Relaxed structures from a DFT study of EtSH adsorbed on fluorinated wurtzite ZnO(10-10), with 11.9 F per nm²

They can include metastable forms and reference structures, such as a clean host or a free molecule. Learned potentials proposed many of the starting structures, and made any amorphous part.

A slab (C2F32H6O48SZn64), relaxed in r2SCAN+rVV10 with the first 72 atoms held:
153
Lattice="12.9027 0 0 0 10.3924 0 0 0 34" pbc="T T F"
F 0.228 5.084 5
F 6.679 5.086 5.002
F 0.231 10.291 5
F 6.679 10.28 5.001
F 3.348 4.795 5.56
F 9.8 4.792 5.567
F 3.35 9.99 5.565
F 9.803 9.985 5.575
Zn 5.143 0.086 6.165
Zn 11.598 0.092 6.163
Zn 5.142 5.278 6.165
Zn 11.596 5.282 6.166
Zn 1.609 5.006 6.352
Zn 8.059 5.004 6.354
Zn 1.609 10.204 6.354
Zn 8.057 10.197 6.355
O 4.894 1.881 6.752
O 11.345 1.885 6.753
O 4.891 7.072 6.755
O 11.343 7.074 6.755
F 1.657 1.815 6.924
F 8.106 1.809 6.923
F 1.655 7.01 6.924
F 8.105 7.008 6.924
Zn 6.365 2.623 7.646
Zn 12.816 2.628 7.646
O 0.067 4.546 7.565
O 6.515 4.541 7.564
Zn 6.362 7.818 7.645
Zn 12.815 7.821 7.645
O 0.065 9.74 7.562
O 6.511 9.736 7.564
Zn 3.394 2.386 7.68
Zn 9.843 2.387 7.68
Zn 3.392 7.582 7.68
Zn 9.842 7.583 7.68
F 2.96 4.326 7.984
F 9.396 4.321 7.989
F 2.952 9.521 7.987
F 9.393 9.515 7.994
Zn 0.012 5.168 9.414
Zn 6.463 5.165 9.413
Zn 0.011 10.362 9.412
Zn 6.462 10.361 9.413
O 0.015 1.943 9.505
O 6.466 1.941 9.506
O 0.015 7.141 9.506
O 6.466 7.138 9.506
O 3.229 1.921 9.574
O 9.68 1.92 9.573
O 3.228 7.118 9.574
O 9.68 7.115 9.574
Zn 3.212 5.186 9.766
Zn 9.664 5.185 9.766
Zn 3.213 10.382 9.767
Zn 9.664 10.382 9.767
Zn 1.595 2.583 10.441
Zn 4.875 2.57 10.447
Zn 8.046 2.583 10.441
Zn 11.327 2.569 10.447
Zn 1.595 7.781 10.441
Zn 4.876 7.765 10.447
Zn 8.047 7.78 10.441
Zn 11.326 7.766 10.447
O 1.552 4.545 10.519
O 4.884 4.542 10.481
O 8.002 4.544 10.52
O 11.336 4.541 10.481
O 1.551 9.742 10.519
O 4.884 9.737 10.481
O 8.002 9.741 10.52
O 11.336 9.738 10.481
O 1.576 1.983 12.325
O 8.066 1.959 12.297
O 11.366 1.951 12.311
Zn 4.891 5.154 12.345
Zn 11.332 5.185 12.341
O 1.558 7.149 12.31
O 4.883 7.129 12.343
O 8.025 7.134 12.299
O 11.34 7.156 12.331
Zn 4.897 10.384 12.347
Zn 1.547 0.017 12.372
Zn 8.011 0 12.383
O 4.896 1.971 12.362
Zn 1.563 5.183 12.377
Zn 7.999 5.174 12.379
Zn 11.333 10.373 12.353
Zn 3.219 7.844 13.018
Zn 9.703 2.591 13.085
Zn 9.667 7.806 13.065
Zn 3.227 2.553 13.15
O 9.668 4.54 13.215
O 9.671 9.746 13.236
O 3.217 9.773 13.204
O 3.231 4.519 13.259
O 6.431 4.487 13.346
O 12.894 4.561 13.33
O 6.444 9.755 13.319
O 12.9 9.756 13.339
Zn 6.514 2.504 13.429
Zn 0.004 2.586 13.395
Zn 0.008 7.786 13.4
Zn 6.482 7.807 13.37
F 2.92 7.102 14.846
F 9.968 1.813 14.881
F 9.627 6.998 14.869
F 2.963 1.709 14.962
O 6.879 1.762 15.149
Zn 9.819 5.016 15.097
Zn 3.334 5.133 15.065
Zn 6.38 5.238 15.127
Zn 3.386 10.132 15.133
Zn 9.786 10.213 15.134
Zn 12.766 0.05 15.193
O 0.044 1.972 15.239
Zn 12.724 5.262 15.171
O 6.663 7.141 15.164
O 12.898 7.179 15.253
Zn 6.31 10.36 15.262
F 8.08 4.503 15.9
F 1.617 4.565 15.867
F 1.622 9.647 15.923
O 4.863 9.391 15.951
F 8.116 9.581 15.973
O 11.282 4.501 16.084
O 11.293 9.71 16.092
O 4.795 5.278 16.217
Zn 1.479 2.546 16.439
Zn 11.404 2.649 16.538
Zn 5.011 7.526 16.475
Zn 7.993 7.601 16.515
Zn 1.486 7.66 16.473
Zn 7.85 2.535 16.555
Zn 11.467 7.889 16.609
F 9.574 2.333 17.324
F 9.704 7.419 17.343
F 3.143 2.833 17.357
F 3.158 7.387 17.368
F 6.379 3.106 17.733
Zn 4.694 4.01 17.67
F 0.05 2.562 17.775
F 6.503 7.413 17.781
F 0.084 7.656 17.831
H 1.979 5.217 18.298
H 4.196 6.295 19.158
C 2.157 5.031 19.355
H 1.862 4.003 19.571
S 3.978 5.049 19.628
H 1.777 7.056 19.997
H 0.387 5.984 20.06
C 1.462 6.041 20.239
H 1.655 5.847 21.295

A slab (C2F32H6O48SZn64), relaxed in r2SCAN+rVV10 with the first 72 atoms held:
153
Lattice="12.9027 0 0 0 10.3924 0 0 0 34" pbc="T T F"
F 0.228 5.084 5
F 6.679 5.086 5.002
F 0.231 10.291 5
F 6.679 10.28 5.001
F 3.348 4.795 5.56
F 9.8 4.792 5.567
F 3.35 9.99 5.565
F 9.803 9.985 5.575
Zn 5.143 0.086 6.165
Zn 11.598 0.092 6.163
Zn 5.142 5.278 6.165
Zn 11.596 5.282 6.166
Zn 1.609 5.006 6.352
Zn 8.059 5.004 6.354
Zn 1.609 10.204 6.354
Zn 8.057 10.197 6.355
O 4.894 1.881 6.752
O 11.345 1.885 6.753
O 4.891 7.072 6.755
O 11.343 7.074 6.755
F 1.657 1.815 6.924
F 8.106 1.809 6.923
F 1.655 7.01 6.924
F 8.105 7.008 6.924
Zn 6.365 2.623 7.646
Zn 12.816 2.628 7.646
O 0.067 4.546 7.565
O 6.515 4.541 7.564
Zn 6.362 7.818 7.645
Zn 12.815 7.821 7.645
O 0.065 9.74 7.562
O 6.511 9.736 7.564
Zn 3.394 2.386 7.68
Zn 9.843 2.387 7.68
Zn 3.392 7.582 7.68
Zn 9.842 7.583 7.68
F 2.96 4.326 7.984
F 9.396 4.321 7.989
F 2.952 9.521 7.987
F 9.393 9.515 7.994
Zn 0.012 5.168 9.414
Zn 6.463 5.165 9.413
Zn 0.011 10.362 9.412
Zn 6.462 10.361 9.413
O 0.015 1.943 9.505
O 6.466 1.941 9.506
O 0.015 7.141 9.506
O 6.466 7.138 9.506
O 3.229 1.921 9.574
O 9.68 1.92 9.573
O 3.228 7.118 9.574
O 9.68 7.115 9.574
Zn 3.212 5.186 9.766
Zn 9.664 5.185 9.766
Zn 3.213 10.382 9.767
Zn 9.664 10.382 9.767
Zn 1.595 2.583 10.441
Zn 4.875 2.57 10.447
Zn 8.046 2.583 10.441
Zn 11.327 2.569 10.447
Zn 1.595 7.781 10.441
Zn 4.876 7.765 10.447
Zn 8.047 7.78 10.441
Zn 11.326 7.766 10.447
O 1.552 4.545 10.519
O 4.884 4.542 10.481
O 8.002 4.544 10.52
O 11.336 4.541 10.481
O 1.551 9.742 10.519
O 4.884 9.737 10.481
O 8.002 9.741 10.52
O 11.336 9.738 10.481
O 1.572 1.938 12.298
O 11.332 1.933 12.342
O 4.888 1.959 12.332
O 8.008 1.954 12.311
Zn 11.348 5.189 12.348
O 4.914 7.147 12.311
O 1.616 7.155 12.297
O 8.029 7.178 12.325
Zn 4.879 10.38 12.342
Zn 11.339 10.351 12.346
Zn 1.562 5.197 12.383
Zn 4.882 5.177 12.353
Zn 7.997 5.213 12.372
O 11.347 7.168 12.363
Zn 1.548 10.37 12.379
Zn 8.013 10.38 12.377
Zn 9.668 2.65 13.019
Zn 3.215 2.609 13.064
Zn 3.252 7.786 13.088
O 3.22 4.548 13.237
O 9.668 4.58 13.206
Zn 9.678 7.748 13.153
O 3.215 9.735 13.216
O 6.448 4.558 13.339
O 12.897 4.559 13.316
O 9.681 9.714 13.259
O 12.881 9.685 13.345
O 6.442 9.759 13.331
Zn 0.029 2.611 13.368
Zn 6.458 2.588 13.403
Zn 0.063 7.703 13.426
Zn 6.457 7.784 13.391
F 9.37 1.902 14.842
F 3.158 1.8 14.868
F 3.528 7.002 14.882
F 9.42 6.915 14.973
Zn 12.825 0.04 15.127
Zn 9.837 4.942 15.135
Zn 3.339 5.008 15.137
O 0.432 6.963 15.145
Zn 3.362 10.213 15.1
Zn 9.781 10.324 15.067
Zn 6.268 0.067 15.172
O 0.205 1.944 15.162
Zn 6.317 5.246 15.193
O 6.499 7.167 15.232
O 6.445 1.983 15.258
Zn 12.766 5.169 15.257
O 11.318 4.205 15.947
F 8.075 4.451 15.923
F 1.623 9.703 15.906
F 8.062 9.765 15.873
F 1.665 4.382 15.97
O 4.846 4.514 16.098
O 4.827 9.69 16.08
O 11.243 0.075 16.217
Zn 7.923 7.745 16.441
Zn 11.466 2.339 16.463
Zn 1.543 2.401 16.511
Zn 7.941 2.461 16.475
Zn 4.941 7.835 16.524
Zn 5.025 2.696 16.626
Zn 1.388 7.736 16.562
F 3.255 2.224 17.34
F 3.113 7.528 17.322
F 9.622 2.21 17.357
F 9.573 8.057 17.381
F 12.818 8.294 17.74
Zn 11.141 9.215 17.685
F 0.05 2.213 17.777
F 6.547 2.449 17.841
F 6.481 7.731 17.767
H 8.454 10.35 18.333
H 10.776 1.164 19.071
C 8.67 10.39 19.399
S 10.502 10.355 19.618
H 8.344 0.962 19.785
H 8.425 8.271 19.769
H 6.977 9.236 19.988
C 8.056 9.225 20.146
H 8.256 9.289 21.216

A slab (C2F32H6O48SZn64), relaxed in r2SCAN+rVV10 with the first 72 atoms held:
153
Lattice="12.9027 0 0 0 10.3924 0 0 0 34" pbc="T T F"
F 0.228 5.084 5
F 6.679 5.086 5.002
F 0.231 10.291 5
F 6.679 10.28 5.001
F 3.348 4.795 5.56
F 9.8 4.792 5.567
F 3.35 9.99 5.565
F 9.803 9.985 5.575
Zn 5.143 0.086 6.165
Zn 11.598 0.092 6.163
Zn 5.142 5.278 6.165
Zn 11.596 5.282 6.166
Zn 1.609 5.006 6.352
Zn 8.059 5.004 6.354
Zn 1.609 10.204 6.354
Zn 8.057 10.197 6.355
O 4.894 1.881 6.752
O 11.345 1.885 6.753
O 4.891 7.072 6.755
O 11.343 7.074 6.755
F 1.657 1.815 6.924
F 8.106 1.809 6.923
F 1.655 7.01 6.924
F 8.105 7.008 6.924
Zn 6.365 2.623 7.646
Zn 12.816 2.628 7.646
O 0.067 4.546 7.565
O 6.515 4.541 7.564
Zn 6.362 7.818 7.645
Zn 12.815 7.821 7.645
O 0.065 9.74 7.562
O 6.511 9.736 7.564
Zn 3.394 2.386 7.68
Zn 9.843 2.387 7.68
Zn 3.392 7.582 7.68
Zn 9.842 7.583 7.68
F 2.96 4.326 7.984
F 9.396 4.321 7.989
F 2.952 9.521 7.987
F 9.393 9.515 7.994
Zn 0.012 5.168 9.414
Zn 6.463 5.165 9.413
Zn 0.011 10.362 9.412
Zn 6.462 10.361 9.413
O 0.015 1.943 9.505
O 6.466 1.941 9.506
O 0.015 7.141 9.506
O 6.466 7.138 9.506
O 3.229 1.921 9.574
O 9.68 1.92 9.573
O 3.228 7.118 9.574
O 9.68 7.115 9.574
Zn 3.212 5.186 9.766
Zn 9.664 5.185 9.766
Zn 3.213 10.382 9.767
Zn 9.664 10.382 9.767
Zn 1.595 2.583 10.441
Zn 4.875 2.57 10.447
Zn 8.046 2.583 10.441
Zn 11.327 2.569 10.447
Zn 1.595 7.781 10.441
Zn 4.876 7.765 10.447
Zn 8.047 7.78 10.441
Zn 11.326 7.766 10.447
O 1.552 4.545 10.519
O 4.884 4.542 10.481
O 8.002 4.544 10.52
O 11.336 4.541 10.481
O 1.551 9.742 10.519
O 4.884 9.737 10.481
O 8.002 9.741 10.52
O 11.336 9.738 10.481
O 1.543 1.956 12.312
O 4.891 1.958 12.347
O 7.998 1.966 12.313
O 11.336 1.951 12.344
Zn 4.912 5.178 12.339
Zn 11.358 5.175 12.345
O 1.548 7.16 12.313
O 4.899 7.152 12.34
O 8.001 7.156 12.308
O 11.351 7.152 12.344
Zn 4.913 10.376 12.341
Zn 8.016 0.003 12.373
Zn 1.565 5.193 12.377
Zn 8.018 5.194 12.371
Zn 1.555 10.383 12.386
Zn 11.367 10.368 12.357
Zn 3.218 7.799 13.039
Zn 9.67 7.805 13.032
Zn 3.206 2.592 13.052
Zn 9.666 2.591 13.064
O 3.244 4.533 13.187
O 9.682 4.534 13.203
O 3.244 9.737 13.187
O 9.681 9.739 13.194
O 0.006 4.513 13.31
O 6.462 4.553 13.34
O 6.461 9.749 13.344
Zn 0.007 2.542 13.441
Zn 6.464 2.582 13.424
Zn 0.017 7.814 13.423
Zn 6.469 7.779 13.42
O 0.005 9.784 13.389
F 2.933 1.732 14.84
F 9.405 1.715 14.846
F 3.034 6.943 14.826
F 9.404 6.975 14.823
Zn 3.45 4.986 15.07
Zn 9.829 5.023 15.081
Zn 3.409 10.181 15.079
Zn 9.851 10.16 15.095
Zn 6.363 0.037 15.2
Zn 6.372 5.244 15.19
Zn 12.835 5.179 15.158
O 0.09 7.099 15.23
Zn 12.822 0.043 15.328
O 0.021 1.981 15.321
O 6.521 1.957 15.272
O 6.511 7.163 15.274
F 1.709 4.427 15.778
F 1.694 9.493 15.766
F 8.114 4.425 15.88
F 8.113 9.622 15.901
O 11.313 9.536 16.008
O 4.901 4.499 16.082
O 11.305 4.605 16.077
O 4.872 9.707 16.086
Zn 1.617 7.551 16.429
Zn 1.597 2.447 16.479
Zn 8.079 2.429 16.465
Zn 8.048 7.626 16.485
Zn 11.555 7.724 16.561
Zn 5.12 7.898 16.644
Zn 5.154 2.702 16.654
Zn 11.61 2.826 16.71
F 3.349 2.246 17.272
F 9.825 2.28 17.267
F 9.773 7.33 17.27
F 3.338 7.387 17.274
F 6.694 2.509 17.824
F 0.321 3.159 17.768
F 0.201 7.587 17.788
F 6.654 7.742 17.828
H 3.047 10.296 18.194
S 0.064 0.44 18.295
H 0.032 9.485 18.329
H 2.322 9.064 19.243
C 2.622 10.112 19.182
H 1.733 1.695 19.392
C 1.456 0.643 19.47
H 3.413 10.277 19.916
H 1.047 0.476 20.466
